Relaxed structures from a DFT study of an O vacancy near the interface of monoclinic ZrO2(001) on amorphous SiO2

They can include metastable forms and reference structures, such as a clean host or a free molecule. Learned potentials proposed many of the starting structures, and made any amorphous part.

A periodic cell (O355Si78Zr100), relaxed in HSE06:
533
Lattice="11.6852 11.6515 0 -11.4247 11.6515 0 0 0 26.6745" pbc="T T T"
O 0.55 4.127 0.095
O 2.897 8.718 0.13
O -3.532 8.907 0.125
O 8.031 8.906 0.132
O -8.061 11.43 0.11
O 3.5 11.43 0.116
O 0.682 15.778 0.095
O 3.028 20.368 0.128
O -0.946 1.847 0.155
O 1.188 6.817 0.24
O -0.809 13.498 0.151
O 1.32 18.467 0.239
O -5.185 15.848 0.358
O 6.376 15.842 0.359
O 0.601 9.392 0.535
O -8.616 13.961 0.545
O 2.941 13.96 0.544
O 0.731 21.042 0.534
O -1.82 5.358 0.56
O -1.687 17.007 0.559
Zr -5.791 11.496 0.681
Zr 5.767 11.499 0.699
O -3.904 11.934 0.653
O 7.652 11.938 0.656
O -6.088 7.096 0.823
O 5.468 7.123 0.802
Zr 3.554 6.838 1.016
Zr -1.463 9.084 1.007
Zr 3.677 18.485 1.02
Zr -1.331 20.734 1.011
Zr 0.811 2.257 1.278
Zr -3.711 4.518 1.291
Zr 0.945 13.909 1.277
Zr -3.582 16.173 1.285
Zr -2.222 12.449 1.439
Zr 9.332 12.445 1.448
Zr -6.636 14.876 1.43
Zr 4.919 14.875 1.428
Zr 0.145 5.644 1.622
Zr -9.114 10.192 1.585
Zr 2.444 10.192 1.59
Zr 0.274 17.294 1.621
Zr -4.683 8.057 1.696
Zr 6.875 8.059 1.7
O 3.69 4.941 1.814
O -10.206 11.981 1.822
O 1.356 11.982 1.826
O 3.811 16.585 1.808
O -5.632 9.821 1.914
O -3.03 14.364 1.855
O 8.524 14.359 1.862
O 5.957 9.838 1.953
O -0.813 7.424 2.053
O -0.685 19.072 2.053
O -1.351 10.794 2.436
O 10.202 10.791 2.441
O -5.914 13.13 2.394
O 5.638 13.126 2.391
O -3.754 6.224 2.496
O -3.625 17.88 2.487
O 0.918 3.824 2.586
O -8.242 8.456 2.611
O 3.316 8.455 2.613
O 1.049 15.475 2.586
O -0.629 1.761 2.789
O 1.742 6.326 2.839
O -2.852 8.736 2.75
O 8.704 8.733 2.763
O 3.91 11.047 2.829
O -7.653 11.055 2.821
O -0.495 13.413 2.788
O 1.874 17.979 2.837
O -5.051 15.698 2.876
O 6.499 15.696 2.876
O -1.137 5.171 3.264
O 1.261 9.827 3.3
O -3.225 12.22 3.317
O 8.316 12.205 3.333
O -7.863 14.53 3.264
O 3.69 14.527 3.263
O -1.008 16.82 3.262
O 1.39 21.479 3.299
O 5.921 7.64 3.514
O -5.616 7.656 3.529
Zr 2.662 4.66 3.748
Zr -11.198 11.663 3.703
Zr 0.36 11.664 3.704
Zr -4.209 13.971 3.74
Zr 7.346 13.973 3.744
Zr 2.79 16.309 3.745
Zr -1.971 7.04 3.754
Zr -6.665 9.438 3.787
Zr 4.893 9.43 3.801
Zr -1.843 18.685 3.757
Zr -2.808 10.399 4.125
Zr 8.745 10.387 4.143
Zr -7.416 12.725 4.056
Zr 4.142 12.726 4.059
Zr -0.602 3.396 4.197
Zr -5.179 5.75 4.207
Zr 1.793 8.013 4.162
Zr -0.471 15.045 4.197
Zr -5.046 17.402 4.206
Zr 1.924 19.666 4.164
O 4.378 5.42 4.534
O -4.828 10.113 4.502
O -9.463 12.443 4.455
O 2.094 12.437 4.461
O 4.505 17.078 4.524
O -2.612 3.061 4.556
O -0.221 7.614 4.613
O 6.735 10.039 4.58
O -2.482 14.708 4.556
O -0.097 19.265 4.613
O 1.311 3.677 5.145
O -0.93 10.658 5.078
O 10.62 10.661 5.078
O -5.525 12.993 5.067
O 6.025 13.009 5.058
O 1.441 15.327 5.145
O -3.147 17.631 5.14
O -3.277 5.994 5.154
O -7.888 8.331 5.196
O 3.662 8.325 5.196
O -0.292 1.482 5.388
O -2.501 8.452 5.418
O -7.114 10.809 5.391
O 4.448 10.804 5.403
O -0.16 13.132 5.388
O -4.745 15.459 5.437
O 6.813 15.465 5.438
O -2.377 20.105 5.434
O 2.107 6.124 5.454
O 2.235 17.775 5.452
O -7.802 13.73 5.938
O 3.753 13.733 5.937
O 1.506 20.711 5.948
O -0.972 4.437 5.997
O 1.381 9.063 5.951
O -3.202 11.413 5.957
O 8.349 11.382 5.99
O -0.843 16.088 5.995
O -5.547 6.662 6.09
O 6.01 6.692 6.086
Zr 1.614 1.749 6.337
Zr -5.208 11.05 6.341
Zr 1.748 13.397 6.338
Zr -3 4.093 6.399
Zr 3.969 6.407 6.428
Zr -0.603 8.686 6.395
Zr 6.349 11.023 6.37
Zr -2.871 15.742 6.396
Zr 4.099 18.058 6.426
Zr -0.472 20.333 6.398
Zr -1.44 12.075 6.744
Zr 10.115 12.079 6.748
Zr 5.491 14.425 6.748
Zr 0.784 5.107 6.827
Zr -3.789 7.411 6.828
Zr -8.418 9.736 6.782
Zr 3.14 9.725 6.781
Zr -6.065 14.426 6.75
Zr 0.914 16.756 6.825
Zr -3.657 19.063 6.84
O -9.383 11.541 7.087
O 2.201 11.542 7.096
O 4.425 4.58 7.193
O -4.762 9.203 7.15
O -2.359 13.916 7.189
O 9.188 13.916 7.182
O 4.549 16.227 7.191
O -0.129 6.916 7.287
O 0.002 18.564 7.288
O -0.592 10.374 7.676
O -5.179 12.72 7.693
O 6.379 12.725 7.695
O -0.471 22.024 7.674
O 1.655 3.392 7.756
O -2.921 5.718 7.813
O -7.528 8.034 7.806
O 4.015 8.027 7.812
O 1.786 15.044 7.756
O -2.798 17.359 7.816
O 0.12 1.292 8.001
O -6.712 10.599 7.978
O 4.934 10.565 7.962
O 0.258 12.939 7.999
O -4.331 15.299 8.04
O 7.228 15.308 8.043
O 2.482 5.954 8.084
O -2.105 8.256 8.085
O 2.616 17.609 8.083
O -1.976 19.899 8.086
O 2.024 9.379 8.543
O 2.145 21.027 8.539
O -2.541 11.737 8.553
O 9.033 11.758 8.567
O -7.121 14.104 8.576
O 4.435 14.101 8.576
O -0.318 4.748 8.666
O -4.842 7.094 8.727
O 6.739 7.116 8.713
O -0.192 16.394 8.663
Zr -10.452 11.206 8.93
Zr 1.114 11.206 8.931
Zr 3.352 4.243 9.024
Zr -5.832 8.884 8.992
Zr 5.722 8.864 9.004
Zr -3.441 13.546 8.952
Zr 8.114 13.553 8.953
Zr 3.485 15.894 9.023
Zr -1.234 6.571 9.128
Zr -1.103 18.219 9.129
Zr -6.689 12.26 9.321
Zr 4.881 12.257 9.322
Zr 0.159 2.925 9.42
Zr -2.101 9.928 9.39
Zr 9.44 9.93 9.373
Zr 0.29 14.575 9.419
Zr -4.395 5.259 9.478
Zr 2.512 7.62 9.493
Zr -4.262 16.909 9.472
Zr 2.643 19.275 9.489
O 7.447 9.631 9.746
O -8.695 11.898 9.712
O 2.876 11.892 9.711
O -4.092 9.603 9.781
O -1.836 2.454 9.934
O -1.704 14.089 9.938
O -6.276 16.59 9.907
O 5.278 16.581 9.917
O 0.539 7.164 9.97
O 0.669 18.811 9.969
O -0.224 10.229 10.234
O -0.103 21.876 10.23
O -4.796 12.51 10.291
O 6.764 12.512 10.294
O 2.024 3.203 10.352
O -2.538 5.424 10.448
O -7.114 7.808 10.43
O 4.431 7.789 10.44
O 2.155 14.86 10.35
O -2.407 17.072 10.447
O 0.476 0.989 10.606
O -6.357 10.304 10.565
O 5.183 10.319 10.573
O 0.619 12.641 10.606
O -4.019 14.97 10.575
O 7.536 14.971 10.581
O 2.864 5.625 10.678
O 2.998 17.287 10.678
O -1.77 7.963 10.795
O -1.645 19.61 10.793
O 2.121 8.927 11.145
O -7.075 13.284 11.107
O 4.486 13.29 11.101
O 2.251 20.572 11.143
O -2.518 11.047 11.181
O 9.029 11.033 11.183
O -0.219 3.909 11.303
O -0.09 15.56 11.298
Zr -2.267 3.66 11.645
O -4.804 6.19 11.585
Zr -9.09 12.862 11.582
Zr 2.476 12.865 11.579
Zr -2.14 15.308 11.643
O -4.673 17.834 11.574
Zr 4.747 5.971 11.675
Zr -4.431 10.541 11.661
Zr 7.112 10.547 11.655
Zr 4.879 17.622 11.678
Zr 0.114 8.32 11.764
Zr -5.252 13.873 11.828
Zr 6.306 13.878 11.832
Zr 0.24 19.969 11.76
Zr -7.685 9.544 11.934
Zr 3.867 9.549 11.941
Zr -0.722 11.632 11.883
Zr 10.825 11.624 11.879
Zr 1.568 4.626 12.077
Zr 1.697 16.281 12.073
O -3.952 8.839 12.435
O 7.575 8.827 12.399
O -8.507 11.231 12.38
O 3.049 11.239 12.389
Zr -3.078 7.101 12.462
O -6.391 15.523 12.541
O 5.167 15.528 12.547
Zr -2.952 18.75 12.452
O 1.476 6.937 12.606
O 1.602 18.586 12.607
O -0.476 9.918 12.736
O -0.346 21.564 12.735
O 2.567 2.911 12.905
O -4.18 12.341 12.928
O 7.373 12.343 12.928
O -1.735 13.3 12.883
O 9.819 13.297 12.879
O 2.7 14.566 12.902
O -7.545 7.785 13.045
O -2.122 4.979 13.149
O 4.012 7.789 13.052
O -6.058 10.609 13.134
O 5.498 10.611 13.14
O -3.754 14.743 13.086
O 7.804 14.745 13.091
O -1.996 16.627 13.148
O -10.746 12.268 13.214
O 0.809 12.272 13.222
O -0.859 18.766 13.244
O 3.308 5.455 13.313
O -0.986 7.119 13.251
O 3.436 17.106 13.314
Si 2.729 6.945 13.624
O -6.631 13.254 13.649
O 4.922 13.258 13.648
Si -7.395 14.763 13.59
Si 4.159 14.768 13.592
Si 2.857 18.595 13.622
O 0.476 4.834 13.685
Si -3.138 13.37 13.7
Si 8.418 13.37 13.7
O 0.602 16.481 13.68
Si -0.881 5.625 13.989
Si -0.754 17.274 13.985
O 1.585 9.878 14.31
Si -6.375 11.708 14.277
Si 5.177 11.712 14.279
O 1.716 21.528 14.307
O -3.398 7.007 14.448
O -3.271 18.668 14.438
Si -10.739 11.338 14.525
Si 0.815 11.339 14.529
O 2.297 7.46 15.101
O -0.688 11.065 15.123
O 10.869 11.067 15.12
O -7.627 11.157 15.095
O 3.926 11.163 15.099
O -7.476 15.217 15.093
O 4.075 15.216 15.096
O 2.429 19.112 15.099
O -3.228 13.347 15.324
O 8.329 13.346 15.325
O -5.287 11.904 15.44
O 6.266 11.91 15.442
O -1.046 5.405 15.588
Si 1.63 8.858 15.584
O -0.916 17.056 15.585
Si 1.76 20.509 15.582
O -2.481 9.151 15.675
O 9.073 9.155 15.672
O -9.926 12.003 15.779
O 1.626 12.002 15.786
Si -3.226 7.709 15.875
Si -3.097 19.364 15.87
O 0.099 8.725 16.062
Si -1.096 9.836 16.107
O 0.227 20.376 16.059
Si -0.966 21.489 16.105
Si -8.636 11.188 16.337
Si 2.918 11.189 16.341
Si -4.532 13.039 16.29
Si 7.024 13.042 16.291
O -4.675 7.908 16.539
O 6.88 7.91 16.536
O -5.43 14.385 16.52
O 6.128 14.391 16.52
Si -6.822 15.238 16.555
Si 4.734 15.24 16.556
O -9.043 9.648 16.698
O 2.513 9.648 16.7
O 4.755 5.152 16.903
O 4.884 16.807 16.901
O -2.284 18.558 17.045
Si -1.186 5.862 17.13
O -2.414 6.906 17.052
Si -1.057 17.515 17.126
O -7.93 14.587 17.523
O 3.629 14.588 17.527
O 0.185 6.571 17.613
O -1.213 10.413 17.595
O 10.342 10.414 17.592
O -8.011 11.939 17.607
O 3.543 11.941 17.612
O 0.314 18.223 17.611
O -6.908 7.733 17.72
O 4.647 7.731 17.717
O -4.205 12.405 17.739
O 7.349 12.407 17.74
Si -5.408 8.36 17.886
Si 6.146 8.361 17.883
Si 4.226 6.19 18.033
O -5.19 9.951 17.987
O 6.363 9.953 17.985
Si 4.355 17.843 18.034
O -1.424 4.696 18.273
O 2.645 6.086 18.265
O -1.297 16.35 18.271
O 2.775 17.739 18.266
Si -8.352 13.312 18.402
Si 3.204 13.315 18.406
O 1.503 1.666 18.747
Si -4.476 11.169 18.781
Si 7.077 11.17 18.78
O 1.635 13.321 18.75
Si 1.194 6.435 18.86
Si 1.322 18.087 18.859
Si -1.419 10.709 19.154
Si 10.134 10.709 19.151
O -4.861 7.741 19.294
O 6.692 7.744 19.293
O 5.003 5.72 19.365
O -3.023 10.806 19.423
O 8.531 10.806 19.421
O 5.133 17.369 19.364
O -0.634 12.069 19.517
O 10.919 12.069 19.517
O 1.258 7.808 19.689
O -7.43 13.372 19.709
O 4.126 13.374 19.712
O 1.385 19.459 19.69
Si -0.752 4.409 19.753
O 0.625 5.263 19.819
Si -0.624 16.061 19.751
O 0.754 16.914 19.817
Si 0.386 1.474 19.908
O -5.545 11.511 19.943
O 6.009 11.51 19.942
Si 0.516 13.127 19.909
O -0.737 9.527 20.033
O -0.26 14.525 20.05
O -0.608 21.179 20.03
O -0.387 2.873 20.051
Si -5.376 6.477 20.157
Si 6.177 6.481 20.157
O -4.141 5.484 20.397
O -4.011 17.141 20.399
O -9.732 10.203 20.517
O 1.823 10.204 20.517
Si 0.707 9.019 20.576
Si 0.835 20.671 20.575
Si -6.59 12.455 20.728
Si 4.966 12.455 20.73
O -1.725 4.844 20.974
O -1.597 16.496 20.973
O -10.242 12.638 21.255
O 1.313 12.639 21.256
Si -3.186 5.019 21.612
O -6.038 6.872 21.591
O 5.515 6.876 21.592
Si -9.341 11.324 21.635
Si 2.215 11.325 21.635
O -7.738 11.647 21.582
O 3.818 11.647 21.583
O -5.618 13.422 21.568
O 5.941 13.419 21.57
Si -3.057 16.672 21.612
O 0.555 8.58 22.132
O -6.161 15.912 22.1
O 5.395 15.909 22.1
O 0.68 20.233 22.132
O -3.655 15.257 22.201
O 7.903 15.255 22.202
Si -5.163 14.685 22.441
Si 6.394 14.683 22.443
Si 5.09 5.763 22.688
Si 5.222 17.411 22.688
O -3.197 6.197 22.75
O -3.067 17.849 22.753
O -9.803 10.695 23.079
O 1.754 10.695 23.079
O 3.599 5.885 23.238
O 3.732 17.533 23.239
Si 0.779 9.43 23.49
Si 0.905 21.083 23.49
O -5.478 5.912 23.96
O -0.645 9.927 24.047
O -5.349 14.144 23.965
O 6.21 14.143 23.968
O -5.35 17.565 23.961
Si -4.065 6.657 24.057
Si -3.936 18.308 24.061
O -0.517 21.58 24.05
O -4.313 8.23 24.314
O 7.242 8.229 24.323
O -1.188 12.363 24.443
O 10.36 12.363 24.447
O -0.209 3.006 24.525
O 1.738 4.699 24.459
O -0.07 14.655 24.523
O 1.872 16.353 24.461
O -3.153 10.483 24.569
O 8.398 10.483 24.578
Si 3.247 5.2 24.67
O 1.363 8.501 24.678
O -7.868 13.112 24.681
O 3.691 13.108 24.682
Si 3.381 16.851 24.673
O 1.492 20.152 24.676
O -0.728 5.535 24.854
Si -1.633 10.864 24.892
Si 9.919 10.864 24.898
O -0.597 17.184 24.854
Si -6.588 14.105 24.983
Si 4.971 14.103 24.985
O -7.24 15.572 25.03
O 4.317 15.57 25.034
Si 0.354 4.386 25.161
Si 0.487 16.037 25.161
Si -0.351 1.627 25.31
Si -0.213 13.276 25.308
O -3.298 6.08 25.365
Si -4.164 9.48 25.356
Si 7.39 9.477 25.367
O -3.167 17.728 25.367
O 3.462 6.227 25.843
O -5.494 10.278 25.778
O 6.06 10.269 25.8
O -10.272 12.736 25.757
O 1.288 12.729 25.756
O 3.597 17.881 25.843
Si -1.764 6.258 25.86
Si -1.632 17.908 25.859
O -1.32 7.769 26.101
Si -8.637 12.761 26.069
Si 2.922 12.757 26.07
O -1.188 19.419 26.101
Si 1.399 8.3 26.279
Si 1.529 19.95 26.277
O -6.155 13.512 26.445
O 5.402 13.51 26.447
O -1.496 10.848 26.511
O 10.059 10.848 26.516
